Relaxed surfaces of Ni3Pt4Al (I4/mmm)

Miller indices refer to the conventional cell with roughly a = 3.9 Å, c = 14.4 Å. A slab's termination, or an adsorbate's site, needn't be the most stable one. Unless it was free, the lattice is the bulk crystal's, which may come from another functional.

A (114) slab (5 Al, 15 Ni and 20 Pt atoms, net moment 18.2 μB), relaxed in r2SCAN:
40
Lattice="5.4739 0 0 2.7369 8.9862 0 0 0 22.9255" pbc="T T F"
Ni 5.474 2.828 7.141
Pt 4.115 5.131 7.146
Pt 6.833 5.131 7.146
Al 2.737 7.325 7.148
Ni 5.474 7.345 7.137
Pt 1.369 0.615 7.155
Pt 4.105 0.615 7.155
Ni 2.737 2.818 7.158
Ni 2.737 1.145 9.253
Ni 5.474 1.168 9.271
Pt 1.371 3.42 9.319
Pt 4.103 3.42 9.319
Ni 2.737 5.644 9.303
Al 5.474 5.639 9.27
Pt 4.114 7.861 9.315
Pt 6.834 7.861 9.315
Pt 1.369 1.736 11.444
Pt 4.105 1.736 11.444
Ni 2.737 8.457 11.434
Al 2.737 3.985 11.463
Ni 5.474 3.985 11.463
Pt 4.105 6.234 11.482
Pt 6.843 6.234 11.482
Ni 5.474 8.499 11.492
Pt 1.36 0.108 13.611
Pt 4.114 0.108 13.611
Ni 2.737 2.325 13.623
Pt 4.103 4.55 13.607
Pt 6.845 4.55 13.607
Al 5.474 2.33 13.656
Ni 2.737 6.825 13.673
Ni 5.474 6.802 13.655
Al 2.737 0.644 15.778
Ni 5.474 0.624 15.789
Pt 1.359 2.838 15.779
Pt 4.115 2.838 15.779
Ni 5.474 5.142 15.785
Ni 2.737 5.151 15.768
Pt 4.105 7.355 15.771
Pt 6.843 7.355 15.771

A (100) slab (6 Al, 18 Ni and 24 Pt atoms, net moment 20.4 μB), relaxed in r2SCAN:
48
Lattice="3.8706 0 0 0 14.2532 0 0 0 23.8965" pbc="T T F"
Al 1.935 0 7.056
Pt 0 1.623 7.122
Ni 1.935 7.127 7.134
Pt 0 12.63 7.122
Ni 1.935 3.564 7.235
Pt 0 5.409 7.163
Pt 0 8.844 7.163
Ni 1.935 10.69 7.235
Ni 0 3.533 8.922
Ni 0 10.72 8.922
Pt 1.935 5.338 9.047
Pt 1.935 8.916 9.047
Ni 0 0 9.115
Pt 1.935 1.743 9.071
Al 0 7.127 9.062
Pt 1.935 12.51 9.071
Al 1.935 0 11.022
Pt 0 1.809 10.984
Ni 1.935 3.576 10.975
Pt 0 5.329 10.976
Ni 1.935 7.127 10.975
Pt 0 8.924 10.976
Ni 1.935 10.677 10.975
Pt 0 12.444 10.984
Ni 0 0 12.921
Pt 1.935 1.797 12.921
Ni 0 3.551 12.921
Pt 1.935 5.318 12.912
Al 0 7.127 12.874
Pt 1.935 8.936 12.912
Ni 0 10.703 12.921
Pt 1.935 12.456 12.921
Al 1.935 0 14.834
Pt 0 1.789 14.85
Pt 0 5.383 14.826
Ni 1.935 7.127 14.782
Pt 0 8.87 14.826
Pt 0 12.464 14.85
Ni 1.935 3.593 14.975
Ni 1.935 10.66 14.975
Pt 1.935 1.718 16.733
Ni 0 3.563 16.662
Ni 0 10.69 16.662
Pt 1.935 12.536 16.733
Ni 0 0 16.762
Pt 1.935 5.504 16.774
Al 0 7.127 16.84
Pt 1.935 8.749 16.774

A (314) slab (9 Al, 27 Ni and 36 Pt atoms, net moment 31.7 μB), relaxed in r2SCAN:
72
Lattice="7.6341 0 0 1.9625 12.0816 0 0 0 23.4933" pbc="T T F"
Pt 5.546 0.947 7.219
Al 7.622 2.536 7.248
Pt 2.194 3.968 7.219
Ni 8.648 8.543 7.233
Pt 3.147 10.048 7.225
Ni 4.299 5.577 7.282
Pt 6.489 7.039 7.26
Ni 5.248 11.616 7.28
Pt 1.086 0.492 8.153
Ni 3.325 1.884 8.239
Pt 5.496 3.471 8.209
Ni 7.629 4.922 8.218
Pt 2.123 6.462 8.241
Ni 4.295 7.955 8.238
Pt 6.513 9.543 8.197
Al 8.621 10.987 8.18
Ni 3.332 4.435 9.412
Al 7.643 7.444 9.45
Pt 2.2 8.901 9.447
Ni 4.336 10.467 9.429
Ni 6.652 1.424 9.464
Pt 1.211 2.894 9.473
Pt 5.529 5.887 9.471
Pt 6.47 11.964 9.477
Pt 2.111 11.423 10.55
Ni 2.322 0.831 10.556
Pt 4.498 2.367 10.607
Al 6.64 3.844 10.57
Pt 1.148 5.383 10.605
Ni 3.351 6.88 10.571
Pt 5.516 8.41 10.594
Ni 7.641 9.905 10.568
Al 5.672 0.319 11.747
Pt 7.854 1.823 11.744
Pt 4.476 4.844 11.739
Ni 6.653 6.36 11.747
Ni 3.312 9.394 11.721
Pt 5.451 10.896 11.749
Ni 2.359 3.325 11.773
Pt 8.829 7.875 11.754
Pt 3.56 1.296 12.944
Ni 5.665 2.814 12.925
Pt 7.789 4.31 12.899
Ni 2.32 5.839 12.923
Pt 4.523 7.336 12.888
Al 6.665 8.875 12.924
Pt 8.807 10.353 12.886
Ni 3.349 11.888 12.937
Pt 6.836 0.755 14.016
Pt 3.472 3.818 14.046
Al 5.663 5.275 14.044
Pt 7.777 6.832 14.022
Pt 4.461 9.825 14.02
Ni 6.653 11.295 14.029
Ni 1.336 2.253 14.064
Ni 2.34 8.284 14.081
Pt 2.623 0.145 15.341
Al 4.684 1.732 15.313
Pt 6.793 3.177 15.296
Ni 1.377 4.765 15.255
Pt 3.549 6.257 15.252
Ni 5.676 7.798 15.276
Pt 7.809 9.248 15.285
Ni 2.347 10.835 15.254
Ni 0.424 1.103 16.214
Pt 6.817 5.68 16.233
Ni 1.373 7.142 16.211
Al 5.683 10.183 16.245
Pt 2.525 2.671 16.268
Ni 4.658 4.176 16.26
Pt 3.477 8.752 16.274
Pt 7.76 11.772 16.275

A (116) slab (6 Al, 18 Ni and 24 Pt atoms, net moment 21.5 μB), relaxed in r2SCAN with the first 20 atoms held:
48
Lattice="5.4739 0 0 0 10.8722 0 0 0 24.551" pbc="T T F"
Pt 1.368 6.874 10.265
Pt 4.105 6.874 10.265
Ni 0 9.061 10.698
Ni 2.737 9.087 10.727
Pt 1.368 0.402 11.16
Pt 4.105 0.402 11.16
Ni 0 2.604 11.61
Al 2.737 2.604 11.61
Pt 1.368 4.807 12.059
Pt 4.105 4.807 12.059
Ni 0 7.02 12.521
Ni 2.737 6.995 12.492
Pt 1.368 9.208 12.954
Pt 4.105 9.208 12.954
Al 0 0.537 13.404
Ni 2.737 0.537 13.404
Pt 1.368 2.74 13.853
Pt 4.105 2.74 13.853
Ni 0 4.928 14.286
Ni 2.737 4.953 14.315
Ni 0 2.547 7.265
Ni 2.737 2.567 7.282
Pt 1.353 4.72 7.638
Pt 4.121 4.72 7.638
Al 2.737 6.847 8.04
Ni 0 6.87 8.033
Pt 1.368 9.035 8.528
Pt 4.106 9.035 8.528
Ni 0 0.294 8.834
Ni 2.737 0.308 8.775
Pt 1.368 2.449 9.39
Pt 4.105 2.449 9.39
Al 0 4.682 9.811
Ni 2.737 4.68 9.829
Pt 1.375 7.16 14.708
Pt 4.099 7.16 14.708
Ni 0 9.374 15.186
Al 2.737 9.383 15.197
Pt 1.359 0.7 15.662
Pt 4.115 0.7 15.662
Ni 0 2.907 16.111
Ni 2.737 2.894 16.088
Pt 1.372 5.036 16.491
Pt 4.102 5.036 16.491
Al 0 7.215 16.937
Ni 2.737 7.192 16.95
Pt 1.369 9.294 17.313
Pt 4.105 9.294 17.313

A (217) slab (8 Al, 24 Ni and 32 Pt atoms, net moment 28.8 μB), relaxed in r2SCAN with the first 24 atoms held:
64
Lattice="8.6549 0 0 0.8655 9.3538 0 0 0 24.6066" pbc="T T F"
Al 4.327 2.803 10.407
Pt 5.193 5.282 10.571
Ni 6.058 7.775 10.724
Pt 6.058 0.884 10.902
Ni 6.924 3.363 11.066
Pt 7.789 5.843 11.231
Ni 8.655 8.306 11.409
Pt 8.655 1.445 11.562
Al 0.865 3.924 11.726
Pt 1.731 6.404 11.89
Ni 2.596 8.896 12.043
Pt 2.596 2.005 12.221
Ni 3.462 4.485 12.385
Pt 4.327 6.964 12.549
Ni 4.327 0.073 12.727
Pt 5.193 2.566 12.881
Al 6.058 5.045 13.045
Pt 6.924 7.525 13.209
Ni 6.924 0.663 13.362
Pt 7.789 3.126 13.54
Ni 8.655 5.606 13.704
Pt 0.865 8.085 13.868
Ni 0.865 1.195 14.046
Pt 1.731 3.687 14.2
Ni 0.963 9.259 7.28
Pt 0.902 2.3 7.405
Ni 1.844 4.944 7.609
Pt 2.632 7.39 7.687
Al 2.643 0.525 7.812
Pt 3.488 2.978 7.986
Ni 4.326 5.514 8.103
Pt 5.208 7.947 8.301
Ni 5.151 1.087 8.419
Pt 6.025 3.527 8.619
Ni 6.889 6.078 8.751
Pt 7.755 8.545 8.878
Al 7.718 1.663 9.006
Pt 8.601 4.175 9.204
Ni 0.765 6.625 9.289
Pt 1.689 9.07 9.64
Ni 1.706 2.23 9.758
Pt 2.566 4.71 9.954
Ni 3.472 7.172 10.067
Pt 3.459 0.345 10.266
Al 2.576 6.161 14.346
Pt 3.482 8.621 14.498
Ni 3.478 1.776 14.694
Pt 4.347 4.261 14.813
Ni 5.208 6.731 14.989
Pt 6.132 9.204 15.255
Ni 6.138 2.337 15.455
Pt 6.976 4.792 15.539
Pt 7.839 0.475 15.815
Al 7.838 7.332 15.773
Ni 8.688 2.912 16.023
Pt 0.877 5.452 16.151
Ni 1.727 7.903 16.324
Pt 1.724 1.028 16.457
Ni 2.56 3.487 16.667
Pt 3.395 6.031 16.763
Al 4.308 8.47 16.934
Pt 4.279 1.67 17.04
Ni 5.091 4.085 17.166
Pt 5.977 6.623 17.329

A (112) slab (5 Al, 15 Ni and 20 Pt atoms, net moment 17.7 μB), relaxed in r2SCAN with the first 16 atoms held:
40
Lattice="5.4739 0 0 0 7.6341 0 0 0 26.3626" pbc="T T F"
Ni 0 5.672 10.949
Al 2.737 5.672 10.949
Pt 1.368 3.517 11.588
Pt 4.105 3.517 11.588
Ni 0 1.346 12.22
Ni 2.737 1.382 12.234
Pt 1.368 6.845 12.866
Pt 4.105 6.845 12.866
Al 0 4.69 13.504
Ni 2.737 4.69 13.504
Pt 1.368 2.535 14.143
Pt 4.105 2.535 14.143
Ni 0 0.401 14.789
Ni 2.737 0.365 14.775
Pt 1.368 5.864 15.421
Pt 4.105 5.864 15.421
Ni 0 3.22 7.336
Ni 2.737 3.234 7.355
Pt 1.371 1.15 7.794
Pt 4.103 1.15 7.794
Al 0 6.676 8.4
Ni 2.737 6.664 8.38
Pt 1.358 4.618 8.971
Pt 4.116 4.618 8.971
Ni 0 2.389 9.64
Ni 2.737 2.369 9.645
Pt 1.373 0.161 10.332
Pt 4.101 0.161 10.332
Ni 0 3.705 16.051
Al 2.737 3.713 16.073
Pt 1.374 1.525 16.642
Pt 4.1 1.525 16.642
Ni 0 6.939 17.403
Ni 2.737 6.951 17.397
Pt 1.379 4.749 17.991
Pt 4.095 4.749 17.991
Al 0 2.693 18.579
Ni 2.737 2.682 18.609
Pt 1.363 0.608 19.162
Pt 4.111 0.608 19.162

A (118) slab (7 Al, 21 Ni and 28 Pt atoms, net moment 25.4 μB), relaxed in r2SCAN:
56
Lattice="5.4739 0 0 2.7369 13.063 0 0 0 24.6741" pbc="T T F"
Pt 4.106 8.134 7.277
Pt 6.842 8.134 7.277
Al 5.474 10.141 7.923
Ni 2.737 10.17 7.892
Ni 2.737 3.54 8.006
Ni 5.474 3.503 7.987
Pt 1.354 5.637 8.561
Pt 4.12 5.637 8.561
Pt 4.101 12.246 8.651
Pt 6.846 12.246 8.651
Ni 5.474 1.242 9.298
Ni 2.737 1.252 9.26
Al 2.737 7.754 9.358
Ni 5.474 7.754 9.365
Pt 1.367 3.325 10.118
Pt 4.106 3.325 10.118
Pt 4.096 9.891 10.135
Pt 6.851 9.891 10.135
Ni 2.737 5.481 10.809
Al 5.474 5.48 10.795
Ni 2.737 12.041 10.814
Ni 5.474 12.066 10.825
Pt 1.37 1.084 11.636
Pt 4.104 1.084 11.636
Pt 4.109 7.591 11.593
Pt 6.839 7.591 11.593
Al 2.737 3.188 12.337
Ni 5.474 3.188 12.337
Ni 5.474 9.725 12.3
Ni 2.737 9.714 12.375
Pt 1.37 5.292 13.038
Pt 4.104 5.292 13.038
Pt 4.102 11.848 13.081
Pt 6.846 11.848 13.081
Ni 2.737 7.374 13.85
Ni 2.737 0.896 13.865
Al 5.474 0.897 13.88
Ni 5.474 7.399 13.86
Pt 4.115 9.549 14.539
Pt 6.833 9.549 14.539
Pt 1.367 3.052 14.556
Pt 4.106 3.052 14.556
Ni 2.737 11.686 15.309
Al 5.474 11.685 15.316
Ni 2.737 5.125 15.414
Ni 5.474 5.135 15.376
Pt 4.109 7.193 16.023
Pt 6.838 7.193 16.023
Pt 1.354 0.74 16.113
Pt 4.12 0.74 16.113
Ni 2.737 2.837 16.668
Ni 5.474 2.874 16.687
Al 2.737 9.299 16.751
Ni 5.474 9.27 16.782
Pt 4.105 11.306 17.397
Pt 6.842 11.306 17.397

A (215) slab (7 Al, 21 Ni and 28 Pt atoms, net moment 25.5 μB), relaxed in r2SCAN with the first 22 atoms held:
56
Lattice="8.6549 0 0 -4.3275 8.3376 0 0 0 24.3827" pbc="T T F"
Pt 3.462 7.364 10.244
Ni 5.193 5.391 10.429
Pt -1.731 3.417 10.615
Ni 0 1.463 10.789
Pt -2.596 7.813 10.983
Al -0.865 5.84 11.169
Pt 0.865 3.867 11.354
Ni 2.596 1.879 11.549
Pt 0 8.262 11.723
Ni 1.731 6.289 11.909
Pt 3.462 4.316 12.094
Ni 5.193 2.361 12.269
Pt 6.924 0.374 12.463
Al 4.327 6.738 12.648
Pt 6.058 4.765 12.834
Ni -0.865 2.778 13.028
Pt 0.865 0.823 13.203
Ni -1.731 7.188 13.388
Pt 0 5.214 13.574
Ni 1.731 3.26 13.748
Pt 3.462 1.272 13.942
Al 0.865 7.637 14.128
Pt 1.796 5.543 7.438
Ni 0.169 7.597 7.35
Ni 3.551 3.585 7.59
Pt 5.23 1.642 7.73
Ni 2.607 7.989 7.858
Pt 4.368 5.955 8.041
Al 6.083 4.052 8.235
Pt -0.852 2.018 8.423
Ni 0.847 0.102 8.585
Pt -1.731 6.443 8.706
Ni -0.069 4.475 8.872
Pt 1.688 2.516 9.088
Ni 3.355 0.558 9.177
Pt 0.817 6.856 9.575
Al 2.607 4.929 9.707
Pt 4.279 2.932 9.906
Ni 6.058 0.963 10.039
Pt 2.609 5.683 14.28
Ni 4.327 3.719 14.51
Pt 6.095 1.762 14.63
Ni 3.478 8.095 14.827
Pt 5.261 6.114 15.078
Ni -1.642 4.162 15.297
Pt 0.035 2.184 15.511
Al 1.783 0.223 15.692
Pt -0.837 6.659 15.781
Ni 0.866 4.598 15.983
Pt 2.6 2.7 16.128
Ni 4.335 0.71 16.33
Pt 1.685 7.068 16.479
Ni 3.428 5.085 16.641
Pt 5.193 3.109 16.787
Al 6.864 1.113 16.946
Pt 4.259 7.631 17.123

A (215) slab (7 Al, 21 Ni and 28 Pt atoms, net moment 25.8 μB), relaxed in r2SCAN with the first 22 atoms held:
56
Lattice="8.6549 0 0 -4.3275 8.3376 0 0 0 24.4026" pbc="T T F"
Ni 5.193 5.391 10.255
Pt -1.731 3.417 10.44
Ni 0 1.463 10.615
Pt -2.596 7.813 10.809
Al -0.865 5.84 10.995
Pt 0.865 3.867 11.18
Ni 2.596 1.879 11.374
Pt 0 8.262 11.549
Ni 1.731 6.289 11.734
Pt 3.462 4.316 11.92
Ni 5.193 2.361 12.094
Pt 6.924 0.374 12.288
Al 4.327 6.738 12.474
Pt 6.058 4.765 12.66
Ni -0.865 2.778 12.854
Pt 0.865 0.823 13.028
Ni -1.731 7.188 13.214
Pt 0 5.214 13.399
Ni 1.731 3.26 13.574
Pt 3.462 1.272 13.768
Al 0.865 7.637 13.954
Pt 2.596 5.664 14.139
Pt 1.813 5.467 7.297
Ni 3.558 3.569 7.42
Pt 5.246 1.657 7.591
Ni 2.639 7.974 7.753
Pt 4.376 5.932 7.884
Al 6.084 4.012 8.064
Pt -0.83 2.001 8.257
Ni 0.844 0.07 8.42
Pt -1.741 6.409 8.6
Ni -0.06 4.483 8.728
Pt 1.691 2.497 8.901
Ni 3.376 0.559 9.059
Pt 0.791 6.915 9.312
Al 2.58 4.925 9.546
Pt 4.276 2.928 9.744
Ni 6.076 0.954 9.885
Pt 3.453 7.32 10.109
Ni 4.338 3.699 14.351
Pt 6.095 1.745 14.46
Ni 3.459 8.096 14.65
Pt 5.231 6.146 14.828
Ni -1.619 4.157 15.202
Pt 0.047 2.154 15.346
Al 1.804 0.221 15.549
Pt -0.862 6.615 15.681
Ni 0.88 4.572 15.815
Pt 2.627 2.692 15.966
Ni 4.332 0.667 16.143
Pt 1.683 7.061 16.319
Ni 3.468 5.06 16.524
Pt 5.216 3.072 16.661
Al 6.87 1.081 16.768
Pt 4.303 7.529 16.964
Ni -2.745 5.455 17.076

A (219) slab (9 Al, 27 Ni and 36 Pt atoms, net moment 32.4 μB), relaxed in r2SCAN with the first 28 atoms held:
72
Lattice="8.6549 0 0 -2.5965 10.5576 0 0 0 24.5767" pbc="T T F"
Pt -0.865 10.291 10.325
Ni -1.731 7.825 10.456
Pt 6.058 5.333 10.615
Al 5.193 2.852 10.762
Pt 4.327 0.372 10.909
Ni 0.865 8.437 11.069
Pt 0 5.971 11.2
Ni 7.789 3.491 11.347
Pt 6.924 1.01 11.493
Ni 3.462 9.102 11.625
Pt 2.596 6.61 11.784
Al 1.731 4.129 11.931
Pt 0.865 1.649 12.078
Ni 6.058 9.714 12.237
Pt 5.193 7.248 12.368
Ni 4.327 4.768 12.515
Pt 3.462 2.287 12.662
Ni 0 10.379 12.793
Pt -0.865 7.887 12.952
Al 6.924 5.406 13.099
Pt 6.058 2.926 13.246
Ni 5.193 0.434 13.405
Pt 1.731 8.526 13.536
Ni 0.865 6.045 13.683
Pt 0 3.564 13.83
Ni 7.789 1.098 13.961
Pt 4.327 9.164 14.121
Al 3.462 6.684 14.268
Pt 7.788 1.278 7.259
Al 4.387 9.51 7.404
Pt 3.507 7.028 7.525
Ni 2.695 4.631 7.719
Pt 1.753 2.041 7.779
Ni -1.703 10.153 7.871
Ni 5.203 5.248 8.133
Pt 6.078 7.675 8.051
Pt 4.335 2.729 8.315
Al 3.439 0.294 8.423
Pt -0.043 8.329 8.609
Ni -0.883 5.883 8.714
Pt 6.884 3.383 8.853
Ni 5.988 0.899 8.955
Pt 2.513 9.038 9.048
Ni 1.664 6.534 9.203
Pt 0.824 4.085 9.417
Al -0.007 1.592 9.592
Pt 5.169 9.663 9.795
Ni 4.308 7.168 9.885
Pt 3.44 4.689 10.076
Ni 2.583 2.214 10.177
Pt 2.609 4.201 14.372
Ni 1.734 1.703 14.562
Pt -1.697 9.782 14.695
Ni 6.065 7.311 14.836
Pt 5.211 4.814 14.969
Ni 4.388 2.362 15.218
Pt 0.934 10.439 15.354
Al 0.08 7.981 15.519
Pt -0.804 5.478 15.616
Ni 6.925 3.033 15.83
Pt 6.099 0.57 15.85
Pt 1.778 6.184 16.128
Ni 2.642 8.651 16.051
Ni 0.887 3.656 16.289
Pt -0.018 1.228 16.404
Al 5.178 9.287 16.568
Pt 4.299 6.827 16.695
Ni 3.484 4.278 16.825
Pt 2.566 1.897 16.894
Ni -0.922 9.95 17.068
Pt -1.764 7.558 17.184
Ni 6.013 4.993 17.268

A (213) slab (7 Al, 21 Ni and 28 Pt atoms, net moment 25 μB), relaxed in r2SCAN with the first 20 atoms held:
56
Lattice="7.6341 0 0 0.9812 8.5991 0 0 0 25.3946" pbc="T T F"
Al 5.672 6.322 10.763
Pt 3.517 4.825 10.966
Ni 1.346 3.331 11.163
Pt 6.845 1.832 11.373
Ni 4.69 0.336 11.576
Pt 3.517 7.439 11.779
Ni 1.382 5.94 11.989
Pt 6.845 4.446 12.186
Al 4.69 2.949 12.389
Pt 2.535 1.453 12.592
Ni 1.346 8.558 12.789
Pt 6.845 7.059 13
Ni 4.69 5.563 13.202
Pt 2.535 4.066 13.405
Ni 0.401 2.568 13.616
Pt 5.864 1.073 13.813
Al 4.69 8.176 14.016
Pt 2.535 6.68 14.219
Ni 7.999 5.185 14.416
Pt 5.864 3.686 14.626
Pt 1.164 5.963 7.419
Ni 3.238 7.469 7.372
Al 6.67 4.514 7.631
Pt 4.575 2.995 7.816
Ni 2.341 1.491 8.02
Pt 0.2 0.009 8.153
Ni 6.684 7.072 8.326
Pt 4.573 5.622 8.483
Ni 2.348 4.011 8.676
Pt 7.768 2.597 8.825
Al 5.68 1.096 9.069
Pt 4.631 8.22 9.299
Ni 2.387 6.736 9.5
Pt 7.87 5.181 9.794
Ni 5.683 3.719 9.986
Pt 3.515 2.211 10.186
Ni 1.386 0.725 10.346
Pt 7.822 7.816 10.586
Ni 3.723 2.19 14.836
Pt 1.568 0.69 15.002
Ni 8.006 7.778 15.257
Pt 5.821 6.328 15.391
Al 3.71 4.783 15.625
Pt 1.535 3.351 15.797
Ni 6.992 1.789 16.061
Pt 4.832 0.307 16.329
Ni 3.707 7.462 16.513
Pt 1.597 5.925 16.728
Ni 7.055 4.461 16.894
Pt 4.844 2.891 17.095
Al 2.749 1.402 17.229
Pt 1.496 8.505 17.406
Ni 7.041 6.945 17.517
Pt 4.843 5.485 17.743
Ni 2.718 3.965 17.955
Pt 0.666 2.487 18.127
